Relaxed structures from a DFT study of CH2N(CH2)CH2C(CH2)O adsorbed on Cu(111)

They can include metastable forms and reference structures, such as a clean host or a free molecule. Learned potentials proposed many of the starting structures, and made any amorphous part.

A slab (C5Cu64H8NO), relaxed in rev-vdW-DF2 with the first 32 atoms held:
79
Lattice="10.2041 0 0 -5.102 8.837 0 0 0 25" pbc="T T F"
Cu 1.276 0.736 6
Cu 3.826 0.736 6
Cu 6.378 0.736 6
Cu 8.929 0.736 6
Cu 0 2.946 6
Cu 2.551 2.946 6
Cu 5.102 2.946 6
Cu 7.653 2.946 6
Cu -1.276 5.155 6
Cu 1.275 5.155 6
Cu 3.826 5.155 6
Cu 6.378 5.155 6
Cu -2.551 7.364 6
Cu 0 7.364 6
Cu 2.551 7.364 6
Cu 5.102 7.364 6
Cu 0 0 8.083
Cu 2.551 0 8.083
Cu 5.102 0 8.083
Cu 7.653 0 8.083
Cu -1.276 2.209 8.083
Cu 1.275 2.209 8.083
Cu 3.826 2.209 8.083
Cu 6.378 2.209 8.083
Cu -2.551 4.418 8.083
Cu 0 4.418 8.083
Cu 2.551 4.418 8.083
Cu 5.102 4.418 8.083
Cu -3.827 6.628 8.083
Cu -1.276 6.628 8.083
Cu 1.276 6.628 8.083
Cu 3.826 6.628 8.083
Cu -0.038 1.485 10.146
Cu 2.523 1.494 10.121
Cu 5.098 1.483 10.148
Cu -1.304 3.693 10.14
Cu 6.355 3.693 10.137
Cu -2.573 5.911 10.132
Cu -3.872 8.111 10.141
Cu -1.303 8.12 10.125
Cu 7.631 1.458 10.195
Cu 1.251 3.719 10.152
Cu 3.805 3.724 10.154
Cu -0.002 5.887 10.175
Cu 2.515 5.897 10.237
Cu 5.058 5.923 10.184
Cu 1.246 8.123 10.152
Cu 3.775 8.108 10.153
Cu 2.526 2.942 12.148
Cu 1.287 0.774 12.174
Cu 3.779 0.758 12.177
Cu -0.047 2.96 12.162
Cu 5.086 2.969 12.181
Cu 7.632 2.973 12.192
Cu -1.334 5.17 12.204
Cu 6.381 5.182 12.186
Cu -2.595 7.388 12.198
Cu -0.1 7.372 12.158
Cu 2.439 7.403 12.202
Cu 5.068 7.433 12.242
Cu 8.981 0.742 12.281
Cu 6.301 0.811 12.31
Cu 3.864 5.145 12.279
Cu 1.19 5.138 12.384
C 3.842 8.391 14.047
C 6.628 0.284 14.217
N 2.445 7.972 14.183
O 3.702 5.342 14.278
H 1.758 3.527 14.447
H 4.501 7.582 14.397
C 1.45 4.578 14.48
H 9.155 0.467 14.639
C 2.475 5.53 14.628
H 0.567 8.816 14.654
H 7.053 1.121 14.797
H 0.485 4.769 14.956
C 2.14 6.904 15.176
H 1.069 6.964 15.405
H 2.716 7.082 16.105

A slab (C5Cu64H8NO), relaxed in rev-vdW-DF2 with the first 32 atoms held:
79
Lattice="10.2041 0 0 -5.102 8.837 0 0 0 25" pbc="T T F"
Cu 1.276 0.736 6
Cu 3.826 0.736 6
Cu 6.378 0.736 6
Cu 8.929 0.736 6
Cu 0 2.946 6
Cu 2.551 2.946 6
Cu 5.102 2.946 6
Cu 7.653 2.946 6
Cu -1.276 5.155 6
Cu 1.275 5.155 6
Cu 3.826 5.155 6
Cu 6.378 5.155 6
Cu -2.551 7.364 6
Cu 0 7.364 6
Cu 2.551 7.364 6
Cu 5.102 7.364 6
Cu 0 0 8.083
Cu 2.551 0 8.083
Cu 5.102 0 8.083
Cu 7.653 0 8.083
Cu -1.276 2.209 8.083
Cu 1.275 2.209 8.083
Cu 3.826 2.209 8.083
Cu 6.378 2.209 8.083
Cu -2.551 4.418 8.083
Cu 0 4.418 8.083
Cu 2.551 4.418 8.083
Cu 5.102 4.418 8.083
Cu -3.827 6.628 8.083
Cu -1.276 6.628 8.083
Cu 1.276 6.628 8.083
Cu 3.826 6.628 8.083
Cu -0.026 1.494 10.14
Cu 7.627 1.493 10.139
Cu -1.302 3.7 10.138
Cu -2.58 5.902 10.132
Cu -0.032 5.904 10.127
Cu -3.849 8.113 10.137
Cu 1.242 8.112 10.132
Cu 3.799 8.116 10.142
Cu 2.535 1.494 10.162
Cu 5.064 1.499 10.161
Cu 1.261 3.689 10.156
Cu 3.796 3.718 10.214
Cu 6.334 3.693 10.163
Cu 2.54 5.895 10.167
Cu 5.057 5.899 10.175
Cu -1.306 8.129 10.158
Cu 3.785 0.641 12.222
Cu 1.213 0.741 12.185
Cu 6.38 0.735 12.172
Cu 8.896 0.764 12.215
Cu -0.055 2.962 12.219
Cu 2.44 2.986 12.232
Cu 5.144 3.012 12.228
Cu 7.643 2.963 12.209
Cu -1.311 5.171 12.213
Cu 1.206 5.173 12.171
Cu 6.374 5.185 12.197
Cu -2.594 7.353 12.198
Cu -0.021 7.352 12.196
Cu 2.509 7.407 12.177
Cu 5.083 7.42 12.184
Cu 3.809 5.259 12.391
O 3.886 2.106 13.612
C 3.605 5.622 14.46
H 2.872 6.427 14.589
H 4.593 5.914 14.827
H 1.127 4.804 14.933
C 3.968 2.098 14.955
H 5.167 3.858 15.131
N 3.161 4.436 15.092
C 1.901 4.088 15.206
H 3.731 0.015 15.259
C 4.212 3.47 15.518
H 1.657 3.096 15.583
C 3.86 0.997 15.717
H 4.24 3.458 16.616
H 3.917 1.067 16.802

A slab (C5Cu64H8NO), relaxed in rev-vdW-DF2 with the first 32 atoms held:
79
Lattice="10.2041 0 0 -5.102 8.837 0 0 0 25" pbc="T T F"
Cu 1.276 0.736 6
Cu 3.826 0.736 6
Cu 6.378 0.736 6
Cu 8.929 0.736 6
Cu 0 2.946 6
Cu 2.551 2.946 6
Cu 5.102 2.946 6
Cu 7.653 2.946 6
Cu -1.276 5.155 6
Cu 1.275 5.155 6
Cu 3.826 5.155 6
Cu 6.378 5.155 6
Cu -2.551 7.364 6
Cu 0 7.364 6
Cu 2.551 7.364 6
Cu 5.102 7.364 6
Cu 0 0 8.083
Cu 2.551 0 8.083
Cu 5.102 0 8.083
Cu 7.653 0 8.083
Cu -1.276 2.209 8.083
Cu 1.275 2.209 8.083
Cu 3.826 2.209 8.083
Cu 6.378 2.209 8.083
Cu -2.551 4.418 8.083
Cu 0 4.418 8.083
Cu 2.551 4.418 8.083
Cu 5.102 4.418 8.083
Cu -3.827 6.628 8.083
Cu -1.276 6.628 8.083
Cu 1.276 6.628 8.083
Cu 3.826 6.628 8.083
Cu -0.037 1.492 10.119
Cu 2.53 1.495 10.129
Cu -1.329 3.688 10.14
Cu 1.244 3.704 10.131
Cu 3.818 3.69 10.149
Cu -0.03 5.912 10.122
Cu 2.525 5.907 10.126
Cu -3.861 8.109 10.131
Cu -1.307 8.127 10.145
Cu 3.792 8.114 10.136
Cu 5.09 1.492 10.184
Cu 7.604 1.508 10.195
Cu -2.604 5.891 10.15
Cu 5.086 5.893 10.16
Cu 1.248 8.142 10.165
Cu 6.343 3.699 10.311
Cu -1.287 5.19 12.132
Cu 1.222 0.748 12.174
Cu 3.744 0.744 12.19
Cu 8.933 0.732 12.177
Cu -0.007 2.955 12.164
Cu 2.471 2.985 12.171
Cu 1.238 5.184 12.192
Cu 3.766 5.19 12.184
Cu -2.597 7.395 12.165
Cu -0.045 7.366 12.182
Cu 2.527 7.355 12.193
Cu 5.053 7.404 12.196
Cu 6.386 0.692 12.281
Cu 4.972 2.949 12.302
Cu 7.726 2.961 12.357
Cu 6.29 5.249 12.372
H 3.758 0.909 14.164
C 4.118 1.96 14.183
O 6.378 1.208 14.263
C 8.165 3.478 14.43
C 5.484 2.089 14.53
H -1.177 4.155 14.452
C 6.702 5.404 14.47
H -2.628 6.064 14.519
H 3.399 2.657 14.621
N 6.992 4.096 14.836
H 8.337 2.506 14.896
H 5.817 5.813 14.96
C 5.908 3.28 15.385
H 5.054 3.939 15.577
H 6.258 2.864 16.347

A slab (C5Cu64H8NO), relaxed in rev-vdW-DF2 with the first 32 atoms held:
79
Lattice="10.2041 0 0 -5.102 8.837 0 0 0 25" pbc="T T F"
Cu 1.276 0.736 6
Cu 3.826 0.736 6
Cu 6.378 0.736 6
Cu 8.929 0.736 6
Cu 0 2.946 6
Cu 2.551 2.946 6
Cu 5.102 2.946 6
Cu 7.653 2.946 6
Cu -1.276 5.155 6
Cu 1.275 5.155 6
Cu 3.826 5.155 6
Cu 6.378 5.155 6
Cu -2.551 7.364 6
Cu 0 7.364 6
Cu 2.551 7.364 6
Cu 5.102 7.364 6
Cu 0 0 8.083
Cu 2.551 0 8.083
Cu 5.102 0 8.083
Cu 7.653 0 8.083
Cu -1.276 2.209 8.083
Cu 1.275 2.209 8.083
Cu 3.826 2.209 8.083
Cu 6.378 2.209 8.083
Cu -2.551 4.418 8.083
Cu 0 4.418 8.083
Cu 2.551 4.418 8.083
Cu 5.102 4.418 8.083
Cu -3.827 6.628 8.083
Cu -1.276 6.628 8.083
Cu 1.276 6.628 8.083
Cu 3.826 6.628 8.083
Cu -0.041 1.488 10.149
Cu 5.074 1.479 10.149
Cu -1.297 3.697 10.132
Cu 1.249 3.696 10.132
Cu 3.794 3.7 10.133
Cu 6.354 3.696 10.138
Cu -2.578 5.905 10.141
Cu 5.07 5.911 10.136
Cu -3.86 8.12 10.128
Cu 2.533 1.482 10.159
Cu 7.636 1.485 10.173
Cu -0.029 5.918 10.16
Cu 2.521 5.92 10.155
Cu -1.291 8.122 10.159
Cu 1.255 8.105 10.183
Cu 3.77 8.135 10.221
Cu 1.246 0.76 12.184
Cu 3.732 0.788 12.238
Cu 6.413 0.818 12.162
Cu -0.021 2.991 12.195
Cu 2.513 2.975 12.206
Cu 5.071 3.002 12.171
Cu 7.63 3.009 12.192
Cu 1.238 5.137 12.201
Cu 3.803 5.147 12.19
Cu -1.322 5.161 12.204
Cu 6.342 5.177 12.213
Cu -0.061 7.294 12.223
Cu -2.615 7.366 12.177
Cu 5.089 7.37 12.173
Cu 2.529 7.284 12.338
Cu 8.958 0.824 12.357
O 5.198 0.033 13.591
C 9.04 0.601 14.482
C 2.712 7.351 14.496
H 9.978 0.052 14.616
H 3.645 6.798 14.635
N 2.812 8.693 14.801
C 5.416 0.006 14.925
H 6.806 1.625 14.922
H 9.042 1.599 14.925
H 1.822 6.871 14.909
C 6.741 0.595 15.32
H -1.539 7.981 15.483
C -0.572 8.362 15.813
H 6.834 0.636 16.418
H -0.34 8.35 16.876

A slab (C5Cu64H8NO), relaxed in rev-vdW-DF2 with the first 32 atoms held:
79
Lattice="10.2041 0 0 -5.102 8.837 0 0 0 25" pbc="T T F"
Cu 1.276 0.736 6
Cu 3.826 0.736 6
Cu 6.378 0.736 6
Cu 8.929 0.736 6
Cu 0 2.946 6
Cu 2.551 2.946 6
Cu 5.102 2.946 6
Cu 7.653 2.946 6
Cu -1.276 5.155 6
Cu 1.275 5.155 6
Cu 3.826 5.155 6
Cu 6.378 5.155 6
Cu -2.551 7.364 6
Cu 0 7.364 6
Cu 2.551 7.364 6
Cu 5.102 7.364 6
Cu 0 0 8.083
Cu 2.551 0 8.083
Cu 5.102 0 8.083
Cu 7.653 0 8.083
Cu -1.276 2.209 8.083
Cu 1.275 2.209 8.083
Cu 3.826 2.209 8.083
Cu 6.378 2.209 8.083
Cu -2.551 4.418 8.083
Cu 0 4.418 8.083
Cu 2.551 4.418 8.083
Cu 5.102 4.418 8.083
Cu -3.827 6.628 8.083
Cu -1.276 6.628 8.083
Cu 1.276 6.628 8.083
Cu 3.826 6.628 8.083
Cu -1.306 3.698 10.137
Cu 1.264 3.686 10.146
Cu -0.029 5.903 10.128
Cu 2.513 5.892 10.135
Cu 5.071 5.898 10.135
Cu -3.855 8.117 10.14
Cu 3.791 8.114 10.135
Cu -0.013 1.475 10.16
Cu 2.516 1.497 10.163
Cu 5.088 1.492 10.216
Cu 7.602 1.488 10.167
Cu 3.803 3.672 10.191
Cu 6.338 3.694 10.154
Cu -2.58 5.936 10.163
Cu -1.313 8.137 10.154
Cu 1.245 8.134 10.156
Cu 8.887 0.744 12.176
Cu 3.799 0.769 12.182
Cu -0.054 2.96 12.183
Cu 7.647 3 12.182
Cu -1.317 5.188 12.2
Cu 1.215 5.182 12.2
Cu 3.777 5.193 12.19
Cu 6.346 5.214 12.178
Cu -0.046 7.345 12.16
Cu 2.516 7.339 12.192
Cu 5.02 7.352 12.179
Cu 1.186 0.677 12.269
Cu 6.386 0.661 12.341
Cu 2.469 3.012 12.291
Cu 5.103 3.026 12.274
Cu -2.627 7.401 12.263
C 2.246 0.067 14.054
N 3.289 1.082 14.15
C 2.745 2.442 14.2
O 5.68 2.732 14.225
H -2.476 7.93 14.406
C 6.903 0.707 14.472
H 7.857 1.244 14.51
C 5.729 1.475 14.535
H 3.475 3.122 14.647
H 1.358 0.323 14.66
H 1.788 2.457 14.747
H 1.8 8.53 14.876
C 4.448 0.806 15.031
H -0.509 8.554 15.067
H 4.233 1.175 16.054
